Relaxed point defects in P2Hg4Se3 (P2221)

Each is one defect in a periodic cell, named by the atoms that it adds and removes. Nearby atoms may have rearranged, and its site needn't be the most stable one. Unless it was free, the lattice is the bulk crystal's, which may come from another functional.

Hg in place of one P atom (Hg33P15Se24, charge +1), loosely relaxed in r2SCAN:
72
Lattice="0 11.9602 0 0 5.9801 -11.3977 -14.1748 0 0" pbc="T T T"
Hg -8.984 11.994 -11.378
Hg -3.034 11.968 -11.307
Hg -8.888 17.77 -11.25
Hg -2.887 6.252 -10.975
Hg -13.467 6.192 -10.726
P -13.282 12.624 -10.532
Se -10.586 16.118 -10.113
Se -10.258 10.116 -10.004
Se -7.051 13.292 -9.995
Se -7.055 7.24 -9.926
Se -3.808 10.06 -9.809
Se -3.765 16.073 -9.839
P -1.025 12.686 -9.422
P -1.001 6.752 -9.102
Hg -11.294 12.012 -8.634
Hg -5.087 11.988 -8.544
Hg -8.501 14.876 -8.544
Hg -1.206 14.996 -8.508
Hg -5.106 5.91 -8.444
Hg -10.834 5.965 -8.432
Hg -8.342 8.882 -8.376
Hg -1.263 9.06 -8.354
P -1.039 11.381 -7.594
P -1.029 5.292 -7.45
Se -7.17 4.704 -7.157
Se -3.819 13.875 -7.231
Se -3.876 7.815 -7.118
Se -7.064 10.756 -7.135
Se -10.467 13.842 -7.05
Se -10.356 7.839 -6.887
P -13.22 11.262 -6.652
P -13.203 5.307 -6.534
Hg -9.008 12.066 -5.756
Hg -5.823 3.002 -5.719
Hg -13.173 8.979 -5.671
Hg -13.078 3.023 -5.648
Hg -2.968 5.907 -5.643
Hg -5.851 9.009 -5.638
Hg -3.023 12.054 -5.637
Hg -8.931 5.995 -5.521
P -13.216 12.643 -4.894
P -13.276 6.66 -4.765
Se -10.309 10.08 -4.574
Se -10.44 4.159 -4.338
Se -3.877 10.137 -4.169
Se -7.08 13.219 -4.228
Se -3.85 4.016 -4.128
Se -7.047 7.254 -4.144
P -0.976 12.608 -3.854
P -1.061 6.581 -3.766
Hg -11.299 11.935 -3.109
Hg -8.395 3.114 -2.969
Hg -1.311 8.917 -3.032
Hg -1.126 2.931 -2.901
Hg -11.29 6.137 -2.915
Hg -8.493 9.066 -2.898
Hg -5.023 5.933 -2.797
Hg -5.007 12.043 -2.759
P -1.009 11.182 -2.147
P -1.07 5.225 -1.972
Se -3.763 7.835 -1.496
Se -7.066 10.732 -1.478
Se -10.265 1.629 -1.408
Se -3.673 1.859 -1.4
Se -7.071 4.72 -1.42
P -13.111 10.994 -1.438
Se -10.346 7.859 -1.279
P -13.301 5.385 -0.979
Hg -12.036 3.309 -0.606
Hg -13.076 8.8 -0.32
Hg -5.762 2.993 -0.003
Hg -5.713 9.053 -0.031

Hg in place of one P atom (Hg33P15Se24, charge -1), relaxed in r2SCAN:
72
Lattice="0 11.9602 0 0 5.9801 -11.3977 -14.1748 0 0" pbc="T T T"
Hg -2.965 11.919 -11.371
Hg -5.69 15.077 -11.351
Hg -5.71 8.937 -11.344
Hg -12.988 9.11 -11.177
Hg -13.183 6.462 -10.946
Hg -2.571 6.4 -10.767
P -13.25 12.677 -10.502
Se -10.534 16.15 -10.206
Se -10.38 10.138 -10.126
Se -7.064 13.284 -10
Se -7.108 7.219 -9.943
Se -3.756 16.126 -9.863
Se -3.775 10.071 -9.8
P -1.009 12.629 -9.434
P -0.729 6.565 -9.038
Hg -8.498 8.958 -8.568
Hg -11.177 11.967 -8.558
Hg -5.096 12.003 -8.567
Hg -8.547 14.947 -8.643
Hg -5.136 5.926 -8.498
Hg -10.847 5.983 -8.511
Hg -1.107 8.908 -8.415
Hg -1.265 14.878 -8.429
P -1.005 11.262 -7.65
P -1.086 5.155 -7.378
Se -7.171 4.688 -7.165
Se -7.094 10.702 -7.226
Se -3.815 13.834 -7.198
Se -3.855 7.779 -7.139
Se -10.412 13.841 -7.016
Se -10.405 7.835 -6.918
P -13.211 11.237 -6.642
P -13.243 5.26 -6.488
Hg -5.878 8.952 -5.754
Hg -5.819 3.035 -5.69
Hg -13.129 8.936 -5.672
Hg -8.91 12.068 -5.724
Hg -13.034 2.977 -5.616
Hg -2.99 5.886 -5.609
Hg -8.991 5.964 -5.551
Hg -2.921 12.017 -5.643
P -13.189 12.597 -4.866
P -13.277 6.635 -4.733
Se -10.273 10.095 -4.59
Se -10.427 4.154 -4.302
Se -7.063 7.23 -4.204
Se -3.905 10.092 -4.239
Se -6.982 13.187 -4.214
Se -3.868 4.016 -4.062
P -0.963 12.623 -3.852
P -1.074 6.591 -3.768
Hg -1.385 8.937 -3.066
Hg -11.197 11.895 -3.021
Hg -1.103 2.951 -2.855
Hg -8.507 8.993 -2.889
Hg -8.464 2.887 -2.847
Hg -5.093 5.946 -2.76
Hg -11.386 5.949 -2.722
Hg -4.91 11.945 -2.676
P -1.029 11.187 -2.148
P -1.032 5.273 -1.943
Se -3.786 7.83 -1.487
Se -7.055 10.682 -1.496
P -13.136 10.914 -1.476
Se -10.414 1.766 -1.397
Se -7.07 4.621 -1.428
Se -3.626 1.76 -1.297
Se -10.335 7.837 -1.285
P -13.285 5.38 -0.906
Hg -13.183 8.827 -0.268
Hg -8.952 5.981 -0.054
Hg -8.961 11.953 -0.113

Hg in place of one Se atom (Hg33P16Se23, charge +2), loosely relaxed in r2SCAN:
72
Lattice="0 11.9602 0 0 5.9801 -11.3977 -14.1748 0 0" pbc="T T T"
Hg -13.084 8.959 -11.382
Hg -2.984 11.992 -11.363
Hg -13.064 14.948 -11.384
Hg -9.001 11.854 -11.322
P -13.206 6.647 -10.492
P -13.202 12.633 -10.486
Se -7.04 7.255 -10.031
Se -10.401 9.992 -9.969
Se -7.057 13.199 -9.967
Se -10.36 16.187 -10.032
Se -3.78 10.085 -9.864
Se -3.782 16.064 -9.872
P -1.013 6.691 -9.506
P -0.988 12.664 -9.457
Hg -8.094 9.241 -8.801
Hg -5.003 6.074 -8.627
Hg -1.126 9.007 -8.607
Hg -11.202 11.983 -8.577
Hg -5.057 11.993 -8.553
Hg -8.469 14.894 -8.601
Hg -1.126 14.977 -8.587
Hg -11.578 5.493 -8.259
P -1.086 5.343 -7.716
P -1.041 11.307 -7.67
Se -7.015 4.685 -7.273
Se -3.736 7.892 -7.224
Se -3.73 13.855 -7.238
Se -7.067 10.793 -7.06
Se -10.437 13.844 -7.018
Hg -10.226 7.845 -6.909
P -13.379 5.335 -6.556
P -13.269 11.319 -6.618
Hg -3.101 5.995 -5.66
Hg -13.216 9.05 -5.668
Hg -5.693 9.011 -5.73
Hg -9.127 11.991 -5.652
Hg -13.04 14.946 -5.736
Hg -5.711 14.969 -5.748
Hg -3.076 11.996 -5.641
Hg -8.571 5.576 -5.379
P -13.188 6.73 -4.801
P -13.267 12.659 -4.814
Se -10.439 10.023 -4.457
Se -10.467 4.162 -4.391
Se -7.103 13.248 -4.339
Se -7.067 7.358 -4.207
Se -3.796 4.103 -4.13
Se -3.787 10.096 -4.119
P -0.969 6.675 -3.748
P -1.025 12.664 -3.727
Hg -11.336 11.962 -2.959
Hg -1.135 8.988 -2.852
Hg -5.194 11.965 -2.855
Hg -8.451 2.882 -2.796
Hg -1.098 3.015 -2.837
Hg -5.098 6.002 -2.831
Hg -8.566 9.001 -2.766
Hg -11.043 5.953 -2.709
P -0.963 5.32 -1.947
P -0.993 11.291 -1.943
Se -3.773 1.858 -1.597
Se -7.124 4.706 -1.477
Se -3.767 7.861 -1.525
Se -10.457 1.832 -1.389
Se -7.132 10.707 -1.406
Se -10.367 7.817 -1.14
P -13.197 5.292 -0.874
P -13.215 11.27 -0.898
Hg -5.68 3.012 -0.099
Hg -3.029 11.923 -0.066
Hg -9.078 0.082 -0.009
Hg -5.76 8.973 -0.019

Hg in place of one Se atom (Hg33P16Se23, charge -2), loosely relaxed in r2SCAN:
72
Lattice="0 11.9602 0 0 5.9801 -11.3977 -14.1748 0 0" pbc="T T T"
Hg -9.244 5.993 -11.268
Hg -2.764 6.015 -11.293
Hg -2.767 11.991 -11.339
Hg -12.786 14.948 -11.322
P -13.131 6.643 -10.525
P -13.174 12.618 -10.464
Se -7.101 13.135 -10.06
Se -7.098 7.241 -9.997
Se -3.833 10.107 -9.877
Se -10.368 10.201 -9.928
Se -10.479 16.098 -9.947
Se -3.801 16.061 -9.867
P -0.919 6.691 -9.514
P -0.964 12.69 -9.488
Hg -8.109 9.295 -8.814
Hg -1.152 9.043 -8.632
Hg -5.053 12.052 -8.599
Hg -8.487 14.752 -8.603
Hg -1.132 15.006 -8.609
Hg -5.115 5.972 -8.532
Hg -11.542 11.811 -8.193
P -1.017 5.337 -7.684
Hg -10.869 5.612 -7.74
Hg -12.443 8.409 -7.73
P -1.031 11.334 -7.65
Se -7.039 4.572 -7.218
Se -3.772 7.826 -7.207
Se -3.709 13.848 -7.218
Se -6.982 10.838 -7.057
Se -10.407 13.834 -6.968
Hg -9.735 8.456 -6.596
P -13.315 5.311 -6.478
P -13.386 11.111 -6.456
Hg -5.803 8.904 -5.754
Hg -8.999 5.739 -5.707
Hg -3.037 11.931 -5.673
Hg -5.712 14.91 -5.706
Hg -9.061 12.075 -5.584
Hg -13.118 3.046 -5.501
Hg -3.009 6.073 -5.52
P -13.417 6.895 -4.928
P -13.317 12.637 -4.791
Se -10.403 10.178 -4.358
Se -7.146 7.186 -4.296
Se -10.57 4.128 -4.176
Se -3.827 10.042 -4.155
Se -7.049 13.239 -4.205
Se -3.793 4.082 -4.104
P -1.02 6.663 -3.677
P -1.055 12.628 -3.702
Hg -11.589 6.356 -3.191
Hg -8.392 9.096 -2.966
Hg -8.485 3.034 -2.905
Hg -11.515 12.047 -2.863
Hg -1.179 2.987 -2.794
Hg -5.213 5.882 -2.757
Hg -1.216 8.954 -2.789
Hg -5.158 11.814 -2.725
P -0.974 5.284 -1.852
P -1.017 11.257 -1.915
Se -3.81 1.772 -1.514
Se -3.852 7.765 -1.529
Se -10.418 7.894 -1.452
Se -7.198 4.708 -1.375
Se -10.38 1.842 -1.307
Se -7.165 10.693 -1.321
P -13.166 5.312 -0.894
P -13.241 11.251 -0.897
Hg -12.932 2.964 -0.068
Hg -5.708 2.988 -0.074
Hg -9.303 6.043 -0.056
Hg -5.734 8.942 -0.004

P in place of one Hg atom (Hg31P17Se24, charge +1), loosely relaxed in r2SCAN:
72
Lattice="0 11.9602 0 0 5.9801 -11.3977 -14.1748 0 0" pbc="T T T"
Hg -2.916 12.008 -11.395
Hg -5.892 9.033 -11.159
P -2.566 17.539 -11.052
P -13.397 6.619 -10.654
P -13.198 12.64 -10.569
Se -10.434 10.126 -10.154
Se -10.51 16.072 -10.099
Se -7.075 13.278 -9.97
Se -7.246 7.233 -9.902
Se -3.853 10.153 -9.879
Se -3.927 16.369 -9.738
P -1.164 6.59 -9.554
P -0.978 12.598 -9.53
Hg -1.424 8.964 -8.652
Hg -1.17 14.877 -8.62
Hg -8.518 14.987 -8.604
Hg -11.182 5.971 -8.523
Hg -8.57 9.034 -8.527
Hg -11.042 11.952 -8.517
Hg -5.112 12.069 -8.524
Hg -5.352 6.211 -8.316
P -1.181 5.225 -7.735
P -1.012 11.263 -7.728
Se -7.062 10.693 -7.17
Se -3.774 13.908 -7.233
Se -7.106 4.611 -7.054
Se -3.755 7.862 -7.085
Se -10.436 7.835 -6.964
Se -10.311 13.801 -6.943
P -13.355 5.338 -6.778
P -13.2 11.249 -6.751
Hg -13.09 14.974 -5.934
Hg -13.13 8.966 -5.786
Hg -9.004 5.985 -5.72
Hg -2.903 12.068 -5.691
Hg -5.721 2.939 -5.575
Hg -8.867 11.979 -5.629
Hg -3.092 5.989 -5.504
Hg -5.76 9.132 -5.548
P -13.108 12.67 -5.019
P -13.24 6.628 -4.947
Se -10.402 10.115 -4.455
Se -10.441 4.113 -4.44
Se -7.074 7.273 -4.253
Se -3.746 10.195 -4.142
Se -6.941 13.167 -4.068
Se -3.792 4.046 -3.994
P -0.855 12.674 -3.941
P -0.97 6.647 -3.812
Hg -0.993 2.994 -2.976
Hg -0.972 8.996 -3.038
Hg -8.524 2.957 -2.914
Hg -8.501 8.988 -2.868
Hg -11.052 11.98 -2.896
Hg -11.023 5.953 -2.827
Hg -5.134 6.029 -2.787
Hg -4.919 11.91 -2.512
P -0.984 11.313 -2.203
P -0.972 5.292 -2.017
Se -7.056 4.626 -1.46
Se -3.721 7.896 -1.536
Se -7.129 10.697 -1.411
Se -10.451 1.876 -1.286
Se -10.392 7.834 -1.27
P -13.266 11.27 -1.029
P -13.205 5.296 -0.947
Se -3.506 1.375 -0.734
Hg -13.21 2.985 -0.053
Hg -5.745 8.889 -0.138
Hg -13.188 8.969 -0.093
Hg -8.953 5.955 -0.039
Hg -9.127 11.912 -0.037

P in place of one Hg atom (Hg31P17Se24, charge +3), loosely relaxed in r2SCAN:
72
Lattice="0 11.9602 0 0 5.9801 -11.3977 -14.1748 0 0" pbc="T T T"
P -5.477 8.959 -11.387
Hg -9.393 12.225 -11.206
Hg -2.814 12.159 -11.127
P -13.178 6.661 -10.5
P -13.214 12.617 -10.532
Se -6.742 7.522 -10.268
Se -10.415 10.12 -10.09
Se -7.166 13.223 -10.113
Se -4.098 10.043 -9.993
Se -10.534 15.946 -10.006
Se -3.774 16.124 -9.894
P -0.955 6.62 -9.45
P -0.962 12.589 -9.428
Hg -8.396 9.071 -8.693
Hg -4.928 6.099 -8.557
Hg -8.395 14.925 -8.568
Hg -1.139 14.944 -8.595
Hg -11.096 5.964 -8.519
Hg -1.011 8.896 -8.498
Hg -11.296 11.918 -8.445
Hg -5.562 11.969 -8.374
P -0.938 5.262 -7.648
P -1.051 11.221 -7.628
Se -3.835 13.704 -7.418
Se -7.076 4.863 -7.343
Se -10.25 7.837 -7.065
Se -3.682 7.896 -7.134
Se -10.358 13.826 -7.009
Se -7.096 10.465 -6.917
P -13.153 5.29 -6.599
P -13.262 11.26 -6.597
Hg -5.615 3.226 -5.944
Hg -12.949 3 -5.679
Hg -9.013 5.937 -5.708
Hg -2.825 5.988 -5.652
Hg -12.933 8.955 -5.717
Hg -9.081 11.948 -5.694
Hg -3.223 11.964 -5.68
Hg -5.623 8.747 -5.471
P -13.139 6.656 -4.821
P -13.253 12.646 -4.81
Se -7.088 13.449 -4.497
Se -10.372 10.071 -4.382
Se -10.272 4.084 -4.318
Se -3.695 4.025 -4.239
Se -7.067 7.061 -4.099
Se -3.848 10.195 -3.969
P -0.917 6.704 -3.757
P -1.043 12.696 -3.777
Hg -5.535 11.985 -3.016
Hg -1.016 3.075 -2.938
Hg -11.121 5.986 -2.896
Hg -8.385 8.947 -2.868
Hg -11.299 11.985 -2.943
Hg -4.96 5.84 -2.831
Hg -1.156 8.983 -2.818
Hg -8.396 2.856 -2.71
P -0.973 5.341 -1.965
P -0.978 11.332 -1.97
Se -3.774 7.755 -1.497
Se -4.091 1.897 -1.381
Se -10.511 7.942 -1.396
Se -10.395 1.804 -1.291
Se -7.168 10.672 -1.332
Se -6.747 4.402 -1.12
P -13.198 5.291 -0.919
P -13.225 11.295 -0.886
Hg -9.378 11.638 -0.204
Hg -2.786 11.777 -0.208
Hg -13.126 2.989 -0.002
Hg -13.14 8.967 -0.006
Hg -5.656 8.975 -0.014

P in place of one Hg atom (Hg31P17Se24, charge -1), relaxed in r2SCAN:
72
Lattice="0 11.9602 0 0 5.9801 -11.3977 -14.1748 0 0" pbc="T T T"
Hg -8.976 17.784 -11.375
Hg -8.93 11.772 -11.349
Hg -2.685 11.996 -11.29
Hg -5.667 15.25 -11.345
P -13.423 6.496 -10.594
P -13.14 12.537 -10.608
P -2.26 16.739 -10.474
Se -7.22 7.672 -10.385
Se -10.544 10.104 -10.097
Se -7.055 13.339 -10.08
Se -10.523 16.07 -10.089
Se -3.978 10.174 -9.906
P -0.855 12.479 -9.472
P -1.132 6.361 -9.393
Se -4.262 16.57 -9.421
Hg -1.308 14.851 -8.966
Hg -5.294 7.093 -8.855
Hg -1.861 8.843 -8.582
Hg -8.573 8.96 -8.565
Hg -5.068 12.21 -8.623
Hg -8.492 14.899 -8.559
Hg -10.86 5.948 -8.436
Hg -10.937 11.918 -8.41
P -0.96 11.121 -7.714
P -0.754 5.056 -7.554
Se -7.054 4.818 -7.385
Se -7.156 10.815 -7.319
Se -3.734 13.925 -7.203
Se -10.299 7.805 -6.859
Se -3.786 7.794 -6.916
Se -10.305 13.808 -6.884
P -13.195 11.209 -6.657
P -13.099 5.349 -6.427
Hg -2.65 5.536 -5.972
Hg -5.919 3.108 -5.812
Hg -13 2.99 -5.667
Hg -8.837 5.77 -5.678
Hg -5.939 9.317 -5.65
Hg -2.778 12.087 -5.687
Hg -13.032 8.988 -5.579
Hg -8.843 11.96 -5.522
P -13.194 12.618 -4.877
P -13.215 6.701 -4.617
Se -10.367 10.119 -4.364
Se -10.371 4.13 -4.34
Se -7.02 7.349 -4.322
Se -3.947 4.212 -4.164
Se -3.857 10.176 -4.245
Se -6.922 13.287 -4.183
P -0.948 12.656 -3.855
P -1.048 6.631 -3.735
Hg -4.929 6.338 -2.953
Hg -1.268 8.964 -2.902
Hg -8.562 2.839 -2.776
Hg -1.591 2.924 -2.823
Hg -11.335 5.973 -2.806
Hg -8.537 8.814 -2.76
Hg -11.255 11.919 -2.795
Hg -4.837 11.993 -2.649
P -1.169 11.299 -2.1
P -1.078 5.249 -1.963
Se -7.15 4.843 -1.699
Se -7.106 10.722 -1.576
Se -3.712 7.959 -1.316
Se -10.464 1.784 -1.204
Se -10.373 7.73 -1.191
Se -3.511 1.6 -1.091
P -13.294 5.152 -0.967
P -13.407 11.202 -1.025
Hg -5.406 3.259 -0.802
Hg -13.247 8.86 -0.17
Hg -13.377 2.835 -0.071

P in place of one Hg atom (Hg31P17Se24, charge -3), loosely relaxed in r2SCAN:
72
Lattice="0 11.9602 0 0 5.9801 -11.3977 -14.1748 0 0" pbc="T T T"
Hg -5.68 8.985 -11.382
Hg -5.682 14.944 -11.395
Hg -12.974 15.005 -11.393
P -13.455 8.688 -11.34
Hg -2.84 6.188 -11.023
P -13.379 6.571 -10.55
P -13.213 12.763 -10.472
Se -10.41 10.15 -10.142
Se -10.379 16.134 -10.102
Se -7.078 7.28 -9.952
Se -7.073 13.245 -9.96
Se -3.711 10.167 -9.921
Se -3.836 16.066 -9.796
P -1 12.724 -9.452
Hg -0.552 9.464 -9.364
P -0.97 6.691 -9.269
Hg -11.438 6.172 -8.802
Hg -8.462 9.126 -8.678
Hg -11.29 12.038 -8.624
Hg -5.064 11.99 -8.592
Hg -8.477 14.982 -8.602
Hg -5.207 5.93 -8.45
Hg -1.173 14.958 -8.482
P -0.993 11.284 -7.71
P -1.005 5.259 -7.563
Se -3.793 7.792 -7.275
Se -3.79 13.834 -7.207
Se -7.199 4.71 -7.073
Se -10.44 7.845 -7.129
Se -7.043 10.684 -7.133
Se -10.382 13.809 -7.003
P -13.198 5.298 -6.591
P -13.227 11.3 -6.639
Hg -5.699 8.867 -5.776
Hg -12.979 2.998 -5.664
Hg -9.251 6.01 -5.695
Hg -2.816 5.971 -5.683
Hg -13.029 8.973 -5.745
Hg -9.017 11.934 -5.733
Hg -5.713 3.109 -5.633
Hg -2.889 12.015 -5.648
P -13.201 6.664 -4.814
P -13.218 12.626 -4.81
Se -10.399 10.098 -4.411
Se -10.43 4.174 -4.261
Se -7.166 7.249 -4.334
Se -7.047 13.217 -4.302
Se -3.789 10.091 -4.196
Se -3.815 4.146 -4.111
P -0.994 6.654 -3.812
P -0.978 12.667 -3.746
Hg -5.181 6.041 -2.919
Hg -1.159 8.952 -2.947
Hg -11.249 11.955 -2.862
Hg -8.449 2.869 -2.796
Hg -8.47 8.939 -2.829
Hg -5.061 11.969 -2.835
Hg -11.518 5.768 -2.536
Hg -0.677 2.565 -2.049
P -0.89 5.268 -2.02
P -1.034 11.218 -2.011
Se -3.817 7.844 -1.574
Se -3.709 1.794 -1.456
Se -7.072 4.672 -1.457
Se -7.046 10.663 -1.457
Se -10.387 1.819 -1.289
Se -10.351 7.815 -1.318
P -13.249 11.241 -0.984
P -13.297 5.327 -0.778
Hg -2.776 5.79 -0.321
Hg -8.988 5.973 -0.029
Hg -8.961 11.956 -0.04

P in place of one Se atom (Hg32P17Se23, charge +1), loosely relaxed in r2SCAN:
72
Lattice="0 11.9602 0 0 5.9801 -11.3977 -14.1748 0 0" pbc="T T T"
Hg -2.932 5.992 -11.38
Hg -13.049 14.944 -11.387
Hg -5.714 8.852 -11.324
Hg -8.886 6.109 -11.148
P -13.201 6.649 -10.497
P -13.196 12.62 -10.508
Se -10.399 16.124 -10.139
P -7.088 7.317 -9.962
Se -10.384 10.113 -10.038
Se -7.078 13.26 -10.025
Se -3.777 10.116 -9.865
Se -3.814 16.105 -9.818
P -0.977 6.674 -9.457
P -0.971 12.641 -9.449
Hg -5.293 6.056 -8.728
Hg -8.379 8.887 -8.626
Hg -1.15 8.979 -8.553
Hg -5.2 11.931 -8.555
Hg -8.494 14.932 -8.613
Hg -1.074 14.952 -8.564
Hg -11.234 5.974 -8.526
Hg -11.231 11.967 -8.508
P -0.973 5.299 -7.664
P -0.982 11.283 -7.643
Se -3.828 7.807 -7.293
Se -3.805 13.807 -7.297
Se -7.126 4.704 -7.168
Se -7.124 10.671 -7.108
Se -10.377 7.862 -7.011
Se -10.384 13.851 -7.003
P -13.2 5.295 -6.604
P -13.199 11.273 -6.607
Hg -3.004 5.927 -5.769
Hg -5.695 14.951 -5.761
Hg -9.06 5.971 -5.724
Hg -13.007 8.962 -5.696
Hg -5.697 8.976 -5.699
Hg -9.05 11.966 -5.694
Hg -2.945 11.984 -5.711
Hg -13.033 14.94 -5.698
P -13.195 6.641 -4.805
P -13.181 12.62 -4.804
Se -10.391 4.117 -4.382
Se -10.393 10.103 -4.367
Se -7.094 7.232 -4.288
Se -7.082 13.262 -4.305
Se -3.803 4.111 -4.158
Se -3.772 10.1 -4.174
P -0.975 6.657 -3.762
P -0.961 12.646 -3.756
Hg -8.466 2.981 -2.852
Hg -1.091 2.988 -2.853
Hg -5.151 5.969 -2.853
Hg -1.084 8.965 -2.863
Hg -5.144 11.938 -2.868
Hg -11.222 5.984 -2.843
Hg -8.431 8.945 -2.838
Hg -11.153 11.944 -2.781
P -0.969 5.295 -1.957
P -0.97 11.273 -1.962
Se -3.801 1.839 -1.562
Se -3.804 7.844 -1.572
Se -7.111 10.724 -1.451
Se -7.058 4.643 -1.4
Se -10.358 1.855 -1.255
Se -10.364 7.829 -1.296
P -13.189 5.298 -0.91
P -13.202 11.278 -0.894
Hg -12.981 2.984 0
Hg -9.012 5.937 -0.024
Hg -2.962 5.986 -0.028
Hg -5.698 9.037 -0.034

P in place of one Se atom (Hg32P17Se23, charge -1), relaxed in r2SCAN:
72
Lattice="0 11.9602 0 0 5.9801 -11.3977 -14.1748 0 0" pbc="T T T"
Hg -3.007 6.006 -11.365
Hg -13.069 14.961 -11.387
Hg -5.693 14.98 -11.39
Hg -8.861 6.081 -11.183
P -13.202 6.664 -10.501
P -13.205 12.637 -10.51
Se -10.388 10.079 -10.067
Se -10.412 16.099 -10.14
P -7.081 7.301 -9.981
Se -7.077 13.244 -9.984
Se -3.805 10.075 -9.897
Se -3.778 16.098 -9.808
P -0.981 6.675 -9.462
P -0.983 12.646 -9.456
Hg -5.288 6.114 -8.769
Hg -8.333 8.836 -8.567
Hg -1.193 8.988 -8.569
Hg -5.13 11.936 -8.56
Hg -8.478 14.957 -8.582
Hg -1.119 14.965 -8.577
Hg -11.132 5.984 -8.55
Hg -11.132 11.952 -8.531
P -0.983 5.313 -7.668
P -0.998 11.295 -7.655
Se -3.767 7.81 -7.272
Se -3.792 13.818 -7.248
Se -7.093 4.675 -7.136
Se -7.112 10.699 -7.13
Se -10.395 7.841 -6.98
Se -10.403 13.823 -6.984
P -13.213 5.3 -6.607
P -13.222 11.28 -6.615
Hg -9.023 5.931 -5.729
Hg -3.019 5.957 -5.717
Hg -13.062 8.968 -5.713
Hg -5.694 8.994 -5.746
Hg -9.016 11.966 -5.687
Hg -2.977 11.977 -5.685
Hg -13.072 14.946 -5.706
Hg -5.746 14.938 -5.695
P -13.202 6.652 -4.817
P -13.195 12.626 -4.816
Se -10.426 4.107 -4.389
Se -10.408 10.085 -4.402
Se -7.071 7.262 -4.322
Se -3.755 10.083 -4.166
Se -7.083 13.227 -4.24
Se -3.781 4.105 -4.148
P -0.978 6.66 -3.763
P -0.97 12.645 -3.76
Hg -1.117 2.993 -2.86
Hg -5.121 6.02 -2.877
Hg -8.431 8.943 -2.861
Hg -1.105 8.974 -2.869
Hg -8.476 2.984 -2.832
Hg -11.14 5.983 -2.838
Hg -11.091 11.928 -2.808
Hg -5.107 11.929 -2.82
P -0.974 5.303 -1.963
P -0.983 11.283 -1.965
Se -3.764 1.869 -1.552
Se -7.067 4.725 -1.474
Se -3.75 7.851 -1.547
Se -7.08 10.666 -1.447
Se -10.395 1.83 -1.26
Se -10.373 7.834 -1.281
P -13.204 5.312 -0.908
P -13.218 11.291 -0.895
Hg -5.872 2.867 -0.024
Hg -13.004 2.998 -0.007
Hg -9.005 5.931 -0.002
Hg -2.996 5.978 0

Se in place of one Hg atom (Hg31P16Se25, charge +2), loosely relaxed in r2SCAN:
72
Lattice="0 11.9602 0 0 5.9801 -11.3977 -14.1748 0 0" pbc="T T T"
Hg -3.066 11.964 -11.269
Hg -9.006 12.065 -11.275
Se -2.583 5.781 -10.81
P -13.293 6.609 -10.578
P -13.253 12.615 -10.519
Se -10.396 10.101 -10.169
Se -7.025 7.27 -10.055
Se -10.426 16.083 -10.135
Se -6.983 13.325 -9.981
Se -3.839 10.005 -9.831
Se -3.809 16.162 -9.552
P -1.02 12.583 -9.454
P -1 6.557 -9.363
Hg -8.436 8.978 -8.681
Hg -11.097 6.002 -8.585
Hg -1.427 8.927 -8.56
Hg -11.225 11.933 -8.604
Hg -8.458 14.992 -8.607
Hg -5.146 11.942 -8.493
Hg -1.103 14.845 -8.488
Hg -5.433 5.959 -8.341
P -0.989 11.224 -7.667
P -1.084 5.183 -7.569
Se -3.884 7.758 -7.153
Se -7.141 10.687 -7.18
Se -3.804 13.791 -7.184
Se -10.378 7.878 -7.051
Se -10.376 13.799 -7.079
Se -7.185 4.606 -6.946
P -13.241 5.295 -6.685
P -13.172 11.201 -6.724
Hg -12.975 14.924 -5.854
Hg -13.046 8.935 -5.758
Hg -9.161 11.86 -5.8
Hg -9.129 6.038 -5.657
Hg -2.786 11.924 -5.699
Hg -5.775 14.748 -5.667
Hg -5.763 9.145 -5.628
Hg -2.674 6.686 -5.291
P -13.029 12.603 -4.991
P -13.144 6.617 -4.887
Se -10.445 4.109 -4.385
Se -10.396 9.998 -4.388
Se -7.07 7.284 -4.305
Se -7.257 13.157 -4.257
Se -3.776 10.135 -4.123
P -0.777 12.621 -3.926
Se -3.92 3.851 -3.815
P -0.812 6.646 -3.664
Hg -0.818 2.94 -2.993
Hg -5.158 12.07 -2.956
Hg -1.034 9.034 -2.905
Hg -10.923 11.916 -2.851
Hg -8.469 3.023 -2.838
Hg -10.965 5.959 -2.764
Hg -5.237 6.002 -2.826
Hg -8.388 8.96 -2.78
P -0.987 11.362 -2.109
Se -3.801 2.255 -2.034
P -0.984 5.189 -1.965
Se -3.673 7.789 -1.539
Se -7.158 4.741 -1.395
Se -7.001 10.726 -1.423
Se -10.435 1.846 -1.27
Se -10.39 7.887 -1.251
P -13.207 5.279 -0.9
P -13.246 11.262 -0.938
Hg -5.691 2.981 -0.154
Hg -5.604 8.978 -0.105
Hg -13.111 2.963 -0.006
Hg -13.183 8.961 -0.005
Hg -9.004 11.936 -0.014
